Relaxed structures: Ir2CuO6

Films of Ir2CuO6 with (100) faces were cut to different thicknesses. Each has the bulk's composition, and bare surfaces. The in-plane lattice was held at the bulk's, and all atoms relaxed.

Ir2CuO6 (P42/mnm), relaxed in PBEsol:
{"group": "P4_2/mnm", "cell": {"a": 4.457, "c": 9.322}, "sites": [["Cu", "2a", 0, 0, 0], ["Ir", "4e", 0, 0, 0.3324], ["O", "4f", 0.1909, 0.8091, 0.5], ["O", "8j", 0.1974, 0.8026, 0.1703]]}

The (100) surface of Ir2CuO6 (P42/mnm), 4.5 Å film, relaxed in r2SCAN:
18
Lattice="4.4653 0 0 0 9.3339 0 0 0 16.9885" pbc="T T F"
O 3.164 0 6.43
O 2.881 2.952 6.377
O 2.881 6.382 6.377
Cu 2.399 4.667 7.251
Ir 2.434 1.507 7.406
Ir 2.434 7.827 7.406
O 1.26 0 7.914
O 1.32 3.125 8.107
O 1.32 6.208 8.107
O 3.553 1.541 8.882
O 3.553 7.792 8.882
O 3.492 4.667 9.075
Ir 0.201 3.16 9.583
Ir 0.201 6.174 9.583
Cu 0.166 0 9.737
O 0.648 1.715 10.612
O 0.932 4.667 10.559
O 0.648 7.619 10.612

The (100) surface of Ir2CuO6 (P42/mnm), 4.5 Å film, relaxed in PBEsol:
18
Lattice="4.457 0 0 0 9.3216 0 0 0 16.9885" pbc="T T F"
O 3.114 0 6.449
O 2.883 2.955 6.381
O 2.883 6.367 6.381
Cu 2.413 4.661 7.231
Ir 2.418 1.515 7.428
Ir 2.418 7.806 7.428
O 1.277 0 8.002
O 1.325 3.116 8.083
O 1.325 6.206 8.083
O 3.553 1.545 8.906
O 3.553 7.776 8.906
O 3.506 4.661 8.987
Ir 0.19 3.145 9.561
Ir 0.19 6.176 9.561
Cu 0.185 0 9.757
O 0.885 4.661 10.539
O 0.655 1.706 10.608
O 0.655 7.616 10.608

The (100) surface of Ir2CuO6 (P42/mnm), 6.7 Å film, relaxed in r2SCAN:
27
Lattice="4.4653 0 0 0 9.3339 0 0 0 19.2171" pbc="T T F"
O 2.674 2.933 6.312
O 2.674 6.401 6.312
O 3.011 0 6.437
Cu 2.126 4.667 7.28
Ir 2.281 1.537 7.406
Ir 2.281 7.797 7.406
O 1.132 0 7.909
O 1.211 3.108 8.125
O 1.211 6.226 8.125
O 3.504 1.563 8.803
O 3.578 4.667 8.755
O 3.504 7.771 8.803
Cu 0 0 9.609
Ir 0 3.143 9.609
Ir 0 6.191 9.609
O 0.961 1.563 10.414
O 0.961 7.771 10.414
O 0.888 4.667 10.462
O 3.255 3.108 11.092
O 3.255 6.226 11.092
O 3.333 0 11.308
Ir 2.184 1.537 11.811
Ir 2.184 7.797 11.811
Cu 2.339 4.667 11.937
O 1.455 0 12.78
O 1.791 2.933 12.905
O 1.791 6.401 12.905

The (100) surface of Ir2CuO6 (P42/mnm), 6.7 Å film, relaxed in PBEsol:
27
Lattice="4.457 0 0 0 9.3216 0 0 0 19.2171" pbc="T T F"
O 2.685 2.94 6.329
O 2.685 6.381 6.329
O 2.953 0 6.425
Cu 2.156 4.661 7.288
Ir 2.27 1.537 7.414
Ir 2.27 7.785 7.414
O 1.135 0 7.952
O 1.208 3.099 8.12
O 1.208 6.223 8.12
O 3.501 1.563 8.818
O 3.571 4.661 8.762
O 3.501 7.758 8.818
Cu 0 0 9.609
Ir 0 3.129 9.609
Ir 0 6.193 9.609
O 0.956 1.563 10.399
O 0.956 7.758 10.399
O 0.886 4.661 10.455
O 3.249 3.099 11.097
O 3.249 6.223 11.097
O 3.322 0 11.265
Ir 2.187 1.537 11.803
Ir 2.187 7.785 11.803
Cu 2.301 4.661 11.929
O 1.504 0 12.792
O 1.772 2.94 12.888
O 1.772 6.381 12.888

The (100) surface of Ir2CuO6 (P42/mnm), 8.9 Å film, relaxed in r2SCAN:
36
Lattice="4.4653 0 0 0 9.3339 0 0 0 21.4456" pbc="T T F"
O 2.72 2.938 6.292
O 2.72 6.396 6.292
O 3.095 0 6.443
Cu 2.197 4.667 7.282
Ir 2.359 1.543 7.405
Ir 2.359 7.791 7.405
O 1.241 0 7.956
O 1.303 3.116 8.139
O 1.303 6.218 8.139
O 3.635 1.559 8.737
O 3.666 4.667 8.749
O 3.635 7.775 8.737
Cu 0.136 0 9.626
Ir 0.075 3.124 9.604
Ir 0.075 6.21 9.604
O 1.023 1.591 10.412
O 1.023 7.743 10.412
O 0.925 4.667 10.467
O 3.158 0 10.978
O 3.256 3.076 11.033
O 3.256 6.257 11.033
Ir 2.307 1.543 11.842
Cu 2.369 4.667 11.82
Ir 2.307 7.791 11.842
O 1.433 0 12.696
O 1.402 3.108 12.709
O 1.402 6.226 12.709
O 3.535 1.551 13.306
O 3.535 7.783 13.306
O 3.474 4.667 13.489
Ir 0.127 3.124 14.041
Ir 0.127 6.21 14.041
Cu 4.429 0 14.163
O 0.862 4.667 15.002
O 0.488 1.729 15.153
O 0.488 7.605 15.153

The (100) surface of Ir2CuO6 (P42/mnm), 8.9 Å film, relaxed in PBEsol:
36
Lattice="4.457 0 0 0 9.3216 0 0 0 21.4456" pbc="T T F"
O 2.728 2.936 6.31
O 2.728 6.385 6.31
O 3.06 0 6.438
Cu 2.237 4.661 7.295
Ir 2.351 1.537 7.414
Ir 2.351 7.784 7.414
O 1.233 0 7.971
O 1.301 3.1 8.137
O 1.301 6.222 8.137
O 3.658 4.661 8.75
O 3.628 1.55 8.757
O 3.628 7.771 8.757
Cu 0.133 0 9.641
Ir 0.072 3.113 9.599
Ir 0.072 6.209 9.599
O 1.013 1.586 10.417
O 0.921 4.661 10.449
O 1.013 7.736 10.417
O 3.15 0 10.997
O 3.241 3.075 11.028
O 3.241 6.246 11.028
Ir 2.301 1.548 11.846
Cu 2.361 4.661 11.804
Ir 2.301 7.774 11.846
O 1.429 0 12.696
O 1.4 3.11 12.688
O 1.4 6.211 12.688
O 3.529 1.561 13.308
O 3.529 7.761 13.308
O 3.462 4.661 13.474
Ir 0.123 3.124 14.032
Ir 0.123 6.198 14.032
Cu 0.008 0 14.151
O 0.832 4.661 15.007
O 0.5 1.725 15.136
O 0.5 7.597 15.136
